Relaxed crystal structures

Cs2MnPdF6 (Fm-3m), relaxed in r2SCAN+U:
{"group": "Fm-3m", "cell": {"a": 8.687}, "sites": [["Cs", "8c", 0.25, 0.25, 0.25], ["Mn", "4a", 0, 0, 0], ["Pd", "4b", 0.5, 0.5, 0.5], ["F", "24e", 0.2423, 0, 0]]}

MnPdF4 (Cmmm), relaxed in HSE06:
{"group": "Cmmm", "cell": {"a": 7.035, "b": 7.024, "c": 3.33}, "sites": [["Mn", "2a", 0, 0, 0], ["Pd", "2c", 0.5, 0, 0.5], ["F", "4g", 0.2979, 0, 0], ["F", "4j", 0, 0.1898, 0.5]]}

Mn3Fe2F12 (R-3), relaxed in r2SCAN+U:
{"group": "R-3", "cell": {"a": 5.274, "c": 27.048}, "sites": [["Mn", "6c", 0, 0, 0.3385], ["Mn", "3b", 0, 0, 0.5], ["Fe", "6c", 0, 0, 0.0871], ["F", "18f", 0.3197, 0.0163, 0.0399], ["F", "18f", 0.285, 0.3271, 0.1211]]}

Mn4NF5 (P-1), relaxed in r2SCAN+U:
{"group": "P-1", "cell": {"a": 7.026, "b": 6.44, "c": 6.117, "alpha": 95.28, "beta": 78.27, "gamma": 82.36}, "sites": [["Mn", "1a", 0, 0, 0], ["Mn", "1c", 0, 0.5, 0], ["Mn", "2i", 0.2336, 0.2443, 0.354], ["Mn", "2i", 0.6647, 0.3449, 0.4435], ["Mn", "2i", 0.4725, 0.6978, 0.0731], ["N", "2i", 0.4488, 0.4329, 0.2629], ["F", "2i", 0.1667, 0.7345, 1.056], ["F", "2i", 0.7807, 0.7935, 1.016], ["F", "2i", 0.9501, 0.1463, 0.337], ["F", "2i", 0.8882, 0.5598, 0.3406], ["F", "2i", 0.3753, -0.0659, 0.3466]]}

Mn4NF5 (Cmmm), relaxed in r2SCAN+U:
{"group": "Cmmm", "cell": {"a": 4.404, "b": 13.462, "c": 4.309}, "sites": [["N", "2a", 0, 0, 0], ["Mn", "2b", 0.5, 0, 0], ["Mn", "2d", 0, 0, 0.5], ["F", "2c", 0.5, 0, 0.5], ["Mn", "4i", 0, 0.1607, 0], ["F", "4i", 0, 0.3218, 0], ["F", "4j", 0, 0.1612, 0.5]]}

Mn3Fe2F12 (P622), relaxed in r2SCAN+U:
{"group": "P622", "cell": {"a": 8.377, "c": 5.079}, "sites": [["Fe", "2c", "1/3", "2/3", 0], ["Mn", "3g", 0.5, 0, 0.5], ["F", "12n", 0.689, 0.162, 0.234]]}
